Relaxed surfaces of PbNaPd2 (Fm-3m)

Miller indices refer to the conventional cell with roughly a = 6.7 Å. A slab's termination, or an adsorbate's site, needn't be the most stable one. Unless it was free, the lattice is the bulk crystal's, which may come from another functional.

A (110) slab (7 Na, 7 Pb and 14 Pd atoms), relaxed in r2SCAN+rVV10:
28
Lattice="4.658 0 0 0 6.5874 0 0 0 28.7941" pbc="T T F"
Na 0 3.294 6.836
Pb 0 0 7.269
Pd 2.329 1.447 7.684
Pd 2.329 5.141 7.684
Pd 0 1.72 9.527
Pd 0 4.867 9.527
Pb 2.329 3.294 9.725
Na 2.329 0 9.937
Pb 0 0 12.021
Na 0 3.294 11.998
Pd 2.329 1.688 12.126
Pd 2.329 4.9 12.126
Na 2.329 0 14.397
Pd 0 1.658 14.397
Pb 2.329 3.294 14.397
Pd 0 4.929 14.397
Pd 2.329 1.688 16.668
Pd 2.329 4.9 16.668
Pb 0 0 16.773
Na 0 3.294 16.796
Na 2.329 0 18.857
Pb 2.329 3.294 19.069
Pd 0 1.72 19.267
Pd 0 4.867 19.267
Pd 2.329 1.447 21.11
Pd 2.329 5.141 21.11
Pb 0 0 21.525
Na 0 3.294 21.958

A (111) slab (8 Na, 8 Pb and 16 Pd atoms), relaxed in r2SCAN+rVV10:
32
Lattice="4.658 0 0 0 8.0679 0 0 0 30.033" pbc="T T F"
Na 0 2.713 7.166
Pd 2.329 1.385 8.675
Pd 0 5.33 8.73
Pb 0 8.026 9.11
Pb 2.329 4.063 9.378
Pd 0 2.636 10.067
Pd 2.329 6.777 10.114
Na 2.329 1.38 11.321
Na 0 5.338 11.348
Pd 0 8.051 11.958
Pd 2.329 4.043 12.311
Pb 2.329 6.759 13.046
Pb 0 2.646 13.055
Pd 2.329 1.392 14.14
Pd 0 5.322 14.134
Na 0 8.039 14.895
Na 2.329 4.063 15.138
Pd 0 2.642 15.893
Pd 2.329 6.78 15.899
Pb 2.329 1.388 16.978
Pb 0 5.343 16.987
Pd 0 8.059 17.723
Pd 2.329 4.051 18.075
Na 0 2.654 18.712
Na 2.329 6.763 18.685
Pd 0 5.325 19.92
Pd 2.329 1.398 19.966
Pb 0 8.039 20.655
Pb 2.329 4.075 20.923
Pd 2.329 6.772 21.303
Pd 0 2.649 21.358
Na 2.329 1.321 22.867

A (331) slab (14 Na, 14 Pb and 28 Pd atoms), relaxed in r2SCAN+rVV10 with the first 22 atoms held:
56
Lattice="9.3161 0 0 2.329 10.1519 0 0 0 25.3988" pbc="T T F"
Pd 2.329 9.083 10.81
Pd 6.987 9.083 10.81
Pb 4.658 7.48 11.188
Pb 9.316 7.48 11.188
Pd 2.329 5.877 11.566
Pd 6.987 5.877 11.566
Na 4.658 4.274 11.944
Na 9.316 4.274 11.944
Pd 2.329 2.672 12.322
Pd 6.987 2.672 12.322
Pb 4.658 1.069 12.699
Pb 9.316 1.069 12.699
Pd 4.658 9.618 13.077
Pd 9.316 9.618 13.077
Na 2.329 8.015 13.455
Na 6.987 8.015 13.455
Pd 4.658 6.412 13.833
Pd 9.316 6.412 13.833
Pb 2.329 4.809 14.211
Pb 6.987 4.809 14.211
Pd 4.658 3.206 14.588
Pd 9.316 3.206 14.588
Na 4.654 3.3 7.135
Pb 9.31 0.049 8.131
Pb 6.98 10.145 8.144
Pd 2.347 1.484 8.159
Pd 6.956 1.487 8.156
Na 2.322 6.905 8.407
Na 6.985 6.897 8.415
Pd 4.638 8.794 8.805
Pd 9.324 8.804 8.813
Pd 4.655 5.318 9.479
Pd 9.314 5.336 9.514
Pb 2.31 3.817 9.597
Pb 7.001 3.817 9.598
Pd 9.314 2.269 9.848
Pd 4.654 2.266 9.866
Na 2.327 0.609 10.613
Na 6.987 0.614 10.614
Na 2.331 1.528 14.786
Na 6.987 1.524 14.785
Pd 2.333 10.023 15.532
Pd 6.989 10.021 15.551
Pb 4.677 8.472 15.802
Pb 9.302 8.472 15.801
Pd 2.332 6.971 15.92
Pd 6.989 6.953 15.885
Pd 2.349 3.495 16.594
Pd 6.979 3.486 16.586
Na 4.665 5.384 16.992
Na 9.318 5.392 16.984
Pd 7.018 0.65 17.242
Pd 2.311 0.653 17.24
Pb 4.664 2.088 17.268
Pb 9.323 2.144 17.255
Na 2.333 8.989 18.264
